Relaxed structures from a DFT study of Re at the coincidence interface of Mo(110) with Si-terminated 3C-SiC(111)

They can include metastable forms and reference structures, such as a clean host or a free molecule. Learned potentials proposed many of the starting structures, and made any amorphous part.

A slab (C40Mo69ReSi40, net moment 2 μB), relaxed in r2SCAN with the first 32 atoms held:
150
Lattice="-2.7286 7.7175 0 -10.9142 0 0 0 0 34.14" pbc="T T F"
Si -5.492 0.038 13.994
Si -0.035 0.038 13.994
Si -10.912 3.148 14.042
Si -5.455 3.148 14.042
Si -8.202 4.701 14.045
Si -2.745 4.701 14.045
Si -10.917 6.227 13.978
Si -5.46 6.227 13.978
Si -8.182 1.572 14.055
Si -2.725 1.572 14.055
C -7.278 0.025 14.513
C -1.821 0.025 14.513
C -10.006 4.699 14.537
C -4.549 4.699 14.537
C -12.711 6.24 14.628
C -7.254 6.24 14.628
C -7.26 3.145 14.731
C -1.803 3.145 14.731
C -10.028 1.592 14.758
C -4.571 1.592 14.758
Mo -12.339 5.031 16.548
Mo -6.882 5.031 16.548
Mo -11.343 2.441 16.65
Mo -8.581 2.448 16.601
Mo -5.886 2.441 16.65
Mo -3.124 2.448 16.601
Mo -13.046 7.61 16.584
Mo -10.358 7.602 16.65
Mo -7.589 7.61 16.584
Mo -4.901 7.602 16.65
Mo -9.587 5.02 16.657
Mo -4.13 5.02 16.657
Si -5.511 0.048 6.503
Si -0.054 0.048 6.503
Si -8.242 1.587 6.505
Si -2.785 1.587 6.505
Si -10.969 3.136 6.502
Si -5.512 3.136 6.501
Si -8.239 4.677 6.501
Si -2.781 4.677 6.501
Si -10.966 6.224 6.502
Si -5.509 6.224 6.502
C -7.318 0.047 7.099
C -1.861 0.047 7.099
C -10.051 1.594 7.099
C -4.594 1.594 7.099
C -7.324 3.131 7.096
C -1.867 3.131 7.096
C -10.049 4.68 7.096
C -4.592 4.68 7.096
C -12.776 6.221 7.095
C -7.318 6.221 7.095
Si -7.311 0.047 8.999
Si -1.854 0.047 8.999
Si -10.044 1.594 9.001
Si -4.587 1.594 9.001
Si -7.317 3.132 8.998
Si -1.86 3.132 8.998
Si -10.041 4.679 8.997
Si -4.584 4.679 8.997
Si -12.766 6.221 8.997
Si -7.309 6.221 8.997
C -9.122 0.054 9.606
C -3.665 0.054 9.606
C -6.401 1.59 9.62
C -0.944 1.59 9.62
C -9.128 3.137 9.62
C -3.671 3.137 9.62
C -11.852 4.671 9.606
C -6.395 4.671 9.606
C -9.117 6.221 9.612
C -3.66 6.221 9.612
Si -9.112 0.05 11.498
Si -3.654 0.05 11.498
Si -6.395 1.593 11.516
Si -0.937 1.593 11.516
Si -9.121 3.14 11.52
Si -3.664 3.14 11.52
Si -11.844 4.674 11.501
Si -6.387 4.675 11.501
Si -9.115 6.217 11.507
Si -3.658 6.217 11.507
C -10.913 0.052 12.111
C -5.456 0.053 12.111
C -8.213 1.604 12.144
C -2.756 1.604 12.143
C -10.936 3.124 12.139
C -5.48 3.124 12.139
C -8.185 4.675 12.132
C -2.728 4.674 12.132
C -10.934 6.219 12.082
C -5.477 6.219 12.082
Mo -9.496 1.16 18.832
Mo -6.762 1.179 18.796
Mo -4.041 1.159 18.834
Mo -1.303 1.177 18.792
Mo -10.441 3.725 18.787
Mo -7.707 3.746 18.82
Mo -4.986 3.726 18.782
Mo -2.249 3.745 18.822
Mo -11.346 6.297 18.823
Mo -8.593 6.314 18.837
Mo -5.894 6.299 18.828
Mo -3.131 6.312 18.841
Mo -11.333 2.449 21.037
Mo -8.604 2.45 21.036
Mo -5.873 2.452 21.037
Mo -3.147 2.45 21.015
Mo -12.226 5.012 21.048
Mo -6.781 5.025 21.026
Mo -13.151 7.589 21.022
Mo -7.706 7.603 21.045
Mo -9.511 5.035 21.053
Mo -4.053 5.027 21.052
Mo -10.425 7.585 21.061
Mo -4.968 7.593 21.059
Mo -1.326 1.165 23.248
Mo -9.515 1.166 23.274
Mo -6.793 1.154 23.282
Mo -4.068 1.156 23.277
Mo -10.412 3.746 23.286
Mo -7.692 3.735 23.272
Mo -4.964 3.733 23.252
Mo -2.225 3.744 23.275
Mo -11.33 6.318 23.285
Mo -8.605 6.299 23.287
Mo -5.884 6.312 23.252
Mo -3.137 6.305 23.254
Re -8.602 2.449 25.459
Mo -5.895 2.449 25.492
Mo -3.145 2.449 25.509
Mo -11.312 2.452 25.492
Mo -12.242 5.034 25.543
Mo -9.518 5.025 25.517
Mo -6.802 5.023 25.501
Mo -4.062 5.028 25.475
Mo -13.133 7.594 25.5
Mo -10.418 7.592 25.517
Mo -7.694 7.583 25.543
Mo -4.959 7.588 25.476
Mo -1.292 1.117 27.626
Mo -9.596 1.216 27.613
Mo -4.001 1.184 27.562
Mo -6.845 1.311 27.557
Mo -10.364 3.587 27.554
Mo -7.608 3.682 27.614
Mo -2.291 3.715 27.562
Mo -5.001 3.781 27.625
Mo -5.766 6.286 27.629
Mo -3.255 6.331 27.629

A slab (C40Mo69ReSi40, net moment 9.8 μB), relaxed in r2SCAN with the first 32 atoms held:
150
Lattice="-2.7286 7.7175 0 -10.9142 0 0 0 0 34.14" pbc="T T F"
Si -5.492 0.038 13.994
Si -0.035 0.038 13.994
Si -10.912 3.148 14.042
Si -5.455 3.148 14.042
Si -8.202 4.701 14.045
Si -2.745 4.701 14.045
Si -10.917 6.227 13.978
Si -5.46 6.227 13.978
Si -8.182 1.572 14.055
Si -2.725 1.572 14.055
C -7.278 0.025 14.513
C -1.821 0.025 14.513
C -10.006 4.699 14.537
C -4.549 4.699 14.537
C -12.711 6.24 14.628
C -7.254 6.24 14.628
C -7.26 3.145 14.731
C -1.803 3.145 14.731
C -10.028 1.592 14.758
C -4.571 1.592 14.758
Mo -12.339 5.031 16.548
Mo -6.882 5.031 16.548
Mo -11.343 2.441 16.65
Mo -8.581 2.448 16.601
Mo -5.886 2.441 16.65
Mo -3.124 2.448 16.601
Mo -13.046 7.61 16.584
Mo -10.358 7.602 16.65
Mo -7.589 7.61 16.584
Mo -4.901 7.602 16.65
Mo -9.587 5.02 16.657
Mo -4.13 5.02 16.657
Si -5.509 0.048 6.497
Si -0.052 0.048 6.498
Si -8.241 1.59 6.498
Si -2.784 1.59 6.498
Si -10.969 3.135 6.498
Si -5.512 3.135 6.498
Si -8.238 4.678 6.497
Si -2.781 4.678 6.497
Si -10.966 6.221 6.496
Si -5.508 6.221 6.496
C -7.32 0.047 7.096
C -1.863 0.047 7.096
C -10.052 1.593 7.099
C -4.595 1.593 7.099
C -7.323 3.133 7.097
C -1.866 3.133 7.097
C -10.049 4.678 7.096
C -4.592 4.678 7.096
C -12.776 6.222 7.094
C -7.319 6.222 7.094
Si -7.312 0.047 8.997
Si -1.855 0.047 8.997
Si -10.045 1.594 9.001
Si -4.588 1.594 9.001
Si -7.317 3.133 8.999
Si -1.86 3.133 8.999
Si -10.041 4.678 8.998
Si -4.584 4.678 8.998
Si -12.767 6.221 8.997
Si -7.309 6.221 8.996
C -9.122 0.054 9.605
C -3.665 0.053 9.604
C -6.401 1.59 9.618
C -0.944 1.59 9.618
C -9.128 3.137 9.62
C -3.671 3.137 9.619
C -11.852 4.672 9.606
C -6.395 4.672 9.605
C -9.118 6.221 9.61
C -3.661 6.221 9.61
Si -3.654 0.05 11.498
Si -9.111 0.05 11.498
Si -6.395 1.593 11.515
Si -0.937 1.593 11.516
Si -9.121 3.14 11.52
Si -3.664 3.14 11.52
Si -11.844 4.675 11.501
Si -6.387 4.675 11.5
Si -9.115 6.217 11.507
Si -3.658 6.217 11.507
C -10.913 0.052 12.11
C -5.456 0.052 12.11
C -8.213 1.604 12.143
C -2.756 1.604 12.143
C -10.937 3.124 12.138
C -5.48 3.124 12.138
C -8.185 4.675 12.131
C -2.728 4.674 12.13
C -10.934 6.219 12.081
C -5.477 6.219 12.081
Mo -9.498 1.16 18.832
Mo -6.762 1.179 18.795
Mo -4.041 1.159 18.833
Mo -1.304 1.176 18.791
Mo -10.443 3.724 18.786
Mo -7.708 3.746 18.819
Mo -4.988 3.726 18.783
Mo -2.25 3.745 18.822
Mo -11.348 6.297 18.823
Mo -8.593 6.312 18.836
Mo -5.894 6.299 18.827
Mo -3.134 6.312 18.839
Mo -11.335 2.449 21.038
Mo -3.148 2.449 21.013
Mo -8.606 2.45 21.037
Mo -5.873 2.454 21.032
Mo -12.232 5.013 21.043
Mo -6.787 5.023 21.032
Mo -13.151 7.592 21.024
Mo -7.705 7.601 21.043
Mo -9.515 5.035 21.052
Mo -4.055 5.028 21.052
Mo -10.425 7.585 21.057
Mo -4.97 7.591 21.06
Mo -6.794 1.147 23.274
Mo -9.517 1.164 23.273
Mo -4.07 1.153 23.275
Mo -1.327 1.165 23.251
Mo -7.7 3.737 23.278
Mo -4.968 3.729 23.253
Mo -2.229 3.745 23.276
Mo -10.42 3.753 23.285
Mo -11.338 6.313 23.276
Mo -8.609 6.298 23.285
Mo -5.887 6.311 23.257
Mo -3.14 6.302 23.256
Mo -8.608 2.448 25.47
Mo -5.893 2.439 25.49
Mo -3.145 2.448 25.51
Mo -11.314 2.458 25.494
Mo -12.237 5.045 25.549
Mo -6.806 5.024 25.506
Mo -4.067 5.022 25.476
Mo -9.535 5.059 25.546
Mo -13.128 7.585 25.499
Re -10.401 7.593 25.481
Mo -7.695 7.579 25.539
Mo -4.959 7.587 25.476
Mo -6.817 1.249 27.539
Mo -1.29 1.109 27.623
Mo -9.585 1.203 27.587
Mo -4.006 1.174 27.565
Mo -10.386 3.584 27.573
Mo -7.608 3.653 27.611
Mo -2.296 3.711 27.563
Mo -5.016 3.765 27.628
Mo -5.771 6.282 27.627
Mo -3.265 6.32 27.629

A slab (C40Mo69ReSi40, net moment 9.8 μB), relaxed in r2SCAN with the first 32 atoms held:
150
Lattice="-2.7286 7.7175 0 -10.9142 0 0 0 0 34.14" pbc="T T F"
Si -5.492 0.038 13.994
Si -0.035 0.038 13.994
Si -10.912 3.148 14.042
Si -5.455 3.148 14.042
Si -8.202 4.701 14.045
Si -2.745 4.701 14.045
Si -10.917 6.227 13.978
Si -5.46 6.227 13.978
Si -8.182 1.572 14.055
Si -2.725 1.572 14.055
C -7.278 0.025 14.513
C -1.821 0.025 14.513
C -10.006 4.699 14.537
C -4.549 4.699 14.537
C -12.711 6.24 14.628
C -7.254 6.24 14.628
C -7.26 3.145 14.731
C -1.803 3.145 14.731
C -10.028 1.592 14.758
C -4.571 1.592 14.758
Mo -12.339 5.031 16.548
Mo -6.882 5.031 16.548
Mo -11.343 2.441 16.65
Mo -8.581 2.448 16.601
Mo -5.886 2.441 16.65
Mo -3.124 2.448 16.601
Mo -13.046 7.61 16.584
Mo -10.358 7.602 16.65
Mo -7.589 7.61 16.584
Mo -4.901 7.602 16.65
Mo -9.587 5.02 16.657
Mo -4.13 5.02 16.657
Si -5.509 0.048 6.498
Si -0.052 0.048 6.498
Si -8.241 1.59 6.499
Si -2.784 1.59 6.499
Si -10.969 3.135 6.499
Si -5.512 3.135 6.499
Si -8.238 4.677 6.498
Si -2.781 4.677 6.498
Si -10.965 6.221 6.497
Si -5.508 6.221 6.497
C -7.32 0.047 7.096
C -1.863 0.047 7.096
C -10.052 1.593 7.099
C -4.595 1.593 7.099
C -7.323 3.133 7.098
C -1.866 3.133 7.098
C -10.049 4.678 7.096
C -4.592 4.678 7.096
C -12.776 6.222 7.095
C -7.319 6.221 7.095
Si -7.312 0.047 8.998
Si -1.855 0.047 8.998
Si -10.045 1.594 9.001
Si -4.588 1.594 9.001
Si -7.317 3.133 9
Si -1.86 3.133 9
Si -10.041 4.678 8.998
Si -4.584 4.678 8.998
Si -12.767 6.221 8.997
Si -7.309 6.221 8.997
C -9.122 0.053 9.605
C -3.665 0.053 9.605
C -6.401 1.59 9.618
C -0.944 1.59 9.618
C -9.128 3.137 9.62
C -3.671 3.137 9.62
C -11.852 4.672 9.606
C -6.395 4.672 9.606
C -9.118 6.221 9.61
C -3.661 6.221 9.61
Si -9.111 0.05 11.498
Si -3.654 0.05 11.498
Si -6.395 1.593 11.516
Si -0.937 1.593 11.516
Si -9.121 3.14 11.52
Si -3.664 3.14 11.52
Si -11.844 4.675 11.501
Si -6.387 4.675 11.501
Si -9.115 6.217 11.507
Si -3.658 6.217 11.507
C -10.913 0.052 12.11
C -5.456 0.052 12.11
C -8.213 1.604 12.143
C -2.756 1.604 12.143
C -10.937 3.124 12.138
C -5.48 3.124 12.138
C -8.185 4.675 12.131
C -2.728 4.674 12.131
C -10.934 6.219 12.081
C -5.477 6.219 12.081
Mo -9.497 1.16 18.833
Mo -6.761 1.179 18.796
Mo -4.041 1.159 18.834
Mo -1.302 1.176 18.793
Mo -10.442 3.724 18.787
Mo -7.706 3.746 18.822
Mo -4.986 3.727 18.783
Mo -2.249 3.745 18.822
Mo -11.346 6.299 18.826
Mo -8.593 6.312 18.837
Mo -5.892 6.299 18.827
Mo -3.132 6.312 18.84
Mo -8.604 2.45 21.038
Mo -11.333 2.451 21.039
Mo -5.873 2.451 21.038
Mo -3.147 2.451 21.013
Mo -12.229 5.016 21.048
Mo -6.783 5.021 21.029
Mo -13.148 7.593 21.028
Mo -7.702 7.6 21.042
Mo -9.512 5.035 21.055
Mo -4.052 5.029 21.052
Mo -10.424 7.585 21.061
Mo -4.967 7.591 21.059
Mo -1.326 1.166 23.248
Mo -6.786 1.147 23.276
Mo -9.514 1.164 23.281
Mo -4.065 1.155 23.273
Mo -10.417 3.749 23.284
Mo -7.693 3.733 23.278
Mo -4.965 3.733 23.253
Mo -2.226 3.75 23.275
Mo -11.333 6.318 23.289
Mo -8.606 6.293 23.283
Mo -5.883 6.311 23.257
Mo -3.141 6.308 23.262
Mo -8.598 2.444 25.485
Mo -5.89 2.447 25.494
Mo -11.317 2.454 25.502
Mo -3.136 2.461 25.488
Mo -12.241 5.037 25.546
Mo -9.526 5.023 25.53
Mo -6.796 5.029 25.514
Mo -4.07 5.024 25.489
Mo -13.142 7.588 25.515
Mo -10.405 7.592 25.532
Mo -7.702 7.573 25.532
Mo -4.956 7.593 25.48
Re -4.008 1.179 27.49
Mo -1.305 1.119 27.65
Mo -9.612 1.227 27.622
Mo -6.767 1.287 27.584
Mo -10.394 3.593 27.582
Mo -7.597 3.657 27.616
Mo -2.307 3.69 27.565
Mo -4.997 3.756 27.643
Mo -5.79 6.326 27.637
Mo -3.281 6.325 27.637

A slab (C40Mo70ReSi40, net moment 6.8 μB), relaxed in r2SCAN with the first 32 atoms held:
151
Lattice="-2.7286 7.7175 0 -10.9142 0 0 0 0 34.14" pbc="T T F"
Si -5.492 0.038 13.994
Si -0.035 0.038 13.994
Si -10.912 3.148 14.042
Si -5.455 3.148 14.042
Si -8.202 4.701 14.045
Si -2.745 4.701 14.045
Si -10.917 6.227 13.978
Si -5.46 6.227 13.978
Si -8.182 1.572 14.055
Si -2.725 1.572 14.055
C -7.278 0.025 14.513
C -1.821 0.025 14.513
C -10.006 4.699 14.537
C -4.549 4.699 14.537
C -12.711 6.24 14.628
C -7.254 6.24 14.628
C -7.26 3.145 14.731
C -1.803 3.145 14.731
C -10.028 1.592 14.758
C -4.571 1.592 14.758
Mo -12.339 5.031 16.548
Mo -6.882 5.031 16.548
Mo -11.343 2.441 16.65
Mo -8.581 2.448 16.601
Mo -5.886 2.441 16.65
Mo -3.124 2.448 16.601
Mo -13.046 7.61 16.584
Mo -10.358 7.602 16.65
Mo -7.589 7.61 16.584
Mo -4.901 7.602 16.65
Mo -9.587 5.02 16.657
Mo -4.13 5.02 16.657
Re -7.314 6.222 5.002
Si -5.494 0.027 6.512
Si -0.05 0.044 6.498
Si -8.243 1.594 6.503
Si -2.798 1.572 6.485
Si -10.971 3.13 6.498
Si -5.526 3.156 6.489
Si -8.223 4.704 6.514
Si -2.779 4.677 6.496
Si -10.947 6.22 6.485
Si -5.54 6.222 6.515
C -1.86 0.04 7.087
C -7.315 0.054 7.084
C -10.053 1.59 7.096
C -4.608 1.603 7.082
C -7.332 3.137 7.094
C -1.872 3.122 7.082
C -10.045 4.67 7.085
C -4.589 4.687 7.087
C -12.765 6.219 7.084
C -7.322 6.225 7.222
Si -7.308 0.047 8.994
Si -1.856 0.045 8.995
Si -10.044 1.593 8.999
Si -4.591 1.595 8.993
Si -7.318 3.136 9
Si -1.862 3.13 8.99
Si -10.038 4.677 8.995
Si -4.585 4.68 8.995
Si -12.763 6.22 8.99
Si -7.309 6.222 9.033
C -9.12 0.053 9.6
C -3.663 0.061 9.617
C -6.402 1.591 9.615
C -0.945 1.59 9.613
C -9.128 3.136 9.619
C -3.672 3.137 9.613
C -11.852 4.669 9.598
C -6.392 4.668 9.621
C -9.123 6.22 9.624
C -3.659 6.221 9.607
Si -9.111 0.05 11.495
Si -3.652 0.055 11.502
Si -6.394 1.592 11.514
Si -0.938 1.594 11.513
Si -9.12 3.14 11.52
Si -3.664 3.139 11.516
Si -11.845 4.674 11.497
Si -6.384 4.671 11.507
Si -9.12 6.217 11.512
Si -3.658 6.217 11.504
C -10.913 0.053 12.109
C -5.457 0.052 12.113
C -8.213 1.604 12.142
C -2.754 1.607 12.146
C -10.937 3.124 12.137
C -5.478 3.121 12.142
C -8.185 4.674 12.134
C -2.728 4.674 12.129
C -10.937 6.218 12.084
C -5.476 6.22 12.084
Mo -9.496 1.16 18.832
Mo -6.761 1.179 18.795
Mo -4.041 1.16 18.834
Mo -1.302 1.177 18.792
Mo -10.441 3.725 18.786
Mo -7.706 3.746 18.82
Mo -4.986 3.727 18.782
Mo -2.248 3.745 18.821
Mo -11.346 6.299 18.824
Mo -8.592 6.313 18.837
Mo -5.893 6.299 18.827
Mo -3.131 6.313 18.839
Mo -11.334 2.451 21.037
Mo -8.604 2.45 21.035
Mo -5.872 2.451 21.037
Mo -3.147 2.45 21.014
Mo -12.229 5.016 21.045
Mo -6.782 5.022 21.029
Mo -13.149 7.593 21.026
Mo -7.702 7.6 21.042
Mo -9.512 5.035 21.052
Mo -4.053 5.028 21.051
Mo -10.423 7.585 21.06
Mo -4.967 7.592 21.059
Mo -1.327 1.167 23.25
Mo -6.785 1.149 23.275
Mo -9.514 1.165 23.275
Mo -4.065 1.155 23.276
Mo -7.693 3.736 23.273
Mo -4.963 3.732 23.254
Mo -2.228 3.745 23.274
Mo -10.419 3.751 23.279
Mo -11.331 6.318 23.285
Mo -8.603 6.298 23.287
Mo -5.882 6.312 23.254
Mo -3.138 6.306 23.256
Mo -8.602 2.45 25.471
Mo -5.891 2.444 25.494
Mo -3.145 2.45 25.511
Mo -11.315 2.457 25.494
Mo -12.245 5.034 25.541
Mo -9.523 5.028 25.523
Mo -6.797 5.028 25.504
Mo -4.064 5.026 25.478
Mo -13.139 7.589 25.504
Mo -10.412 7.59 25.523
Mo -7.691 7.583 25.54
Mo -4.957 7.591 25.479
Mo -1.293 1.12 27.63
Mo -9.601 1.227 27.611
Mo -4 1.184 27.568
Mo -6.817 1.296 27.57
Mo -10.392 3.603 27.568
Mo -7.604 3.673 27.612
Mo -2.292 3.716 27.568
Mo -5.001 3.778 27.629
Mo -5.764 6.288 27.633
Mo -3.257 6.33 27.633

A slab (C40Mo69ReSi40, net moment 9.8 μB), relaxed in r2SCAN with the first 32 atoms held:
150
Lattice="-2.7286 7.7175 0 -10.9142 0 0 0 0 34.14" pbc="T T F"
Si -5.492 0.038 13.994
Si -0.035 0.038 13.994
Si -10.912 3.148 14.042
Si -5.455 3.148 14.042
Si -8.202 4.701 14.045
Si -2.745 4.701 14.045
Si -10.917 6.227 13.978
Si -5.46 6.227 13.978
Si -8.182 1.572 14.055
Si -2.725 1.572 14.055
C -7.278 0.025 14.513
C -1.821 0.025 14.513
C -10.006 4.699 14.537
C -4.549 4.699 14.537
C -12.711 6.24 14.628
C -7.254 6.24 14.628
C -7.26 3.145 14.731
C -1.803 3.145 14.731
C -10.028 1.592 14.758
C -4.571 1.592 14.758
Mo -12.339 5.031 16.548
Mo -6.882 5.031 16.548
Mo -11.343 2.441 16.65
Mo -8.581 2.448 16.601
Mo -5.886 2.441 16.65
Mo -3.124 2.448 16.601
Mo -13.046 7.61 16.584
Mo -10.358 7.602 16.65
Mo -7.589 7.61 16.584
Mo -4.901 7.602 16.65
Mo -9.587 5.02 16.657
Mo -4.13 5.02 16.657
Si -5.509 0.048 6.498
Si -0.052 0.048 6.498
Si -8.241 1.59 6.499
Si -2.784 1.59 6.499
Si -10.969 3.135 6.498
Si -5.512 3.135 6.498
Si -8.238 4.677 6.498
Si -2.781 4.677 6.498
Si -10.966 6.221 6.496
Si -5.508 6.221 6.496
C -7.32 0.047 7.096
C -1.863 0.047 7.096
C -10.052 1.593 7.099
C -4.595 1.593 7.099
C -7.323 3.133 7.097
C -1.866 3.133 7.097
C -10.049 4.678 7.096
C -4.592 4.678 7.096
C -12.776 6.221 7.094
C -7.319 6.221 7.094
Si -7.312 0.047 8.997
Si -1.855 0.047 8.997
Si -10.045 1.594 9.001
Si -4.588 1.594 9.001
Si -7.317 3.133 8.999
Si -1.86 3.133 8.999
Si -10.041 4.678 8.998
Si -4.584 4.678 8.998
Si -12.767 6.221 8.997
Si -7.309 6.221 8.996
C -9.122 0.053 9.605
C -3.665 0.053 9.604
C -6.401 1.59 9.618
C -0.944 1.59 9.618
C -9.128 3.137 9.62
C -3.671 3.137 9.62
C -11.852 4.672 9.606
C -6.395 4.672 9.606
C -9.118 6.221 9.61
C -3.661 6.221 9.61
Si -9.111 0.05 11.498
Si -3.654 0.05 11.498
Si -6.395 1.593 11.516
Si -0.938 1.593 11.516
Si -9.121 3.14 11.52
Si -3.664 3.139 11.52
Si -11.844 4.675 11.501
Si -6.387 4.675 11.5
Si -9.115 6.217 11.507
Si -3.658 6.217 11.507
C -10.913 0.052 12.11
C -5.456 0.052 12.11
C -8.213 1.604 12.143
C -2.756 1.604 12.143
C -10.937 3.124 12.138
C -5.48 3.124 12.138
C -8.185 4.675 12.131
C -2.728 4.674 12.131
C -10.934 6.219 12.081
C -5.477 6.219 12.081
Mo -9.495 1.161 18.832
Mo -6.761 1.179 18.796
Mo -4.041 1.16 18.834
Mo -1.302 1.177 18.791
Mo -10.441 3.725 18.786
Mo -7.706 3.747 18.82
Mo -4.985 3.727 18.782
Mo -2.248 3.746 18.822
Mo -11.345 6.298 18.823
Mo -8.592 6.314 18.836
Mo -5.893 6.3 18.828
Mo -3.13 6.313 18.84
Mo -11.331 2.45 21.037
Mo -8.603 2.451 21.036
Mo -5.872 2.453 21.037
Mo -3.146 2.451 21.014
Mo -12.225 5.014 21.048
Mo -6.78 5.027 21.025
Mo -13.149 7.591 21.021
Mo -7.704 7.604 21.045
Mo -9.509 5.036 21.053
Mo -4.051 5.028 21.051
Mo -10.423 7.586 21.06
Mo -4.967 7.594 21.059
Mo -1.324 1.167 23.247
Mo -9.513 1.168 23.274
Mo -6.791 1.156 23.282
Mo -4.066 1.158 23.277
Mo -10.41 3.747 23.286
Mo -7.69 3.736 23.272
Mo -4.962 3.735 23.252
Mo -2.223 3.746 23.275
Mo -11.328 6.319 23.285
Mo -8.603 6.3 23.287
Mo -5.882 6.314 23.252
Mo -3.135 6.307 23.254
Mo -11.31 2.454 25.491
Re -8.6 2.452 25.459
Mo -5.892 2.451 25.492
Mo -3.143 2.451 25.509
Mo -12.239 5.036 25.542
Mo -9.516 5.027 25.516
Mo -6.8 5.025 25.501
Mo -4.06 5.03 25.475
Mo -13.131 7.596 25.5
Mo -10.415 7.594 25.516
Mo -7.692 7.585 25.542
Mo -4.957 7.59 25.476
Mo -1.29 1.119 27.627
Mo -9.594 1.22 27.613
Mo -4 1.187 27.561
Mo -6.841 1.313 27.557
Mo -10.363 3.59 27.554
Mo -7.605 3.683 27.614
Mo -2.288 3.717 27.561
Mo -4.998 3.783 27.626
Mo -5.763 6.288 27.629
Mo -3.253 6.334 27.629
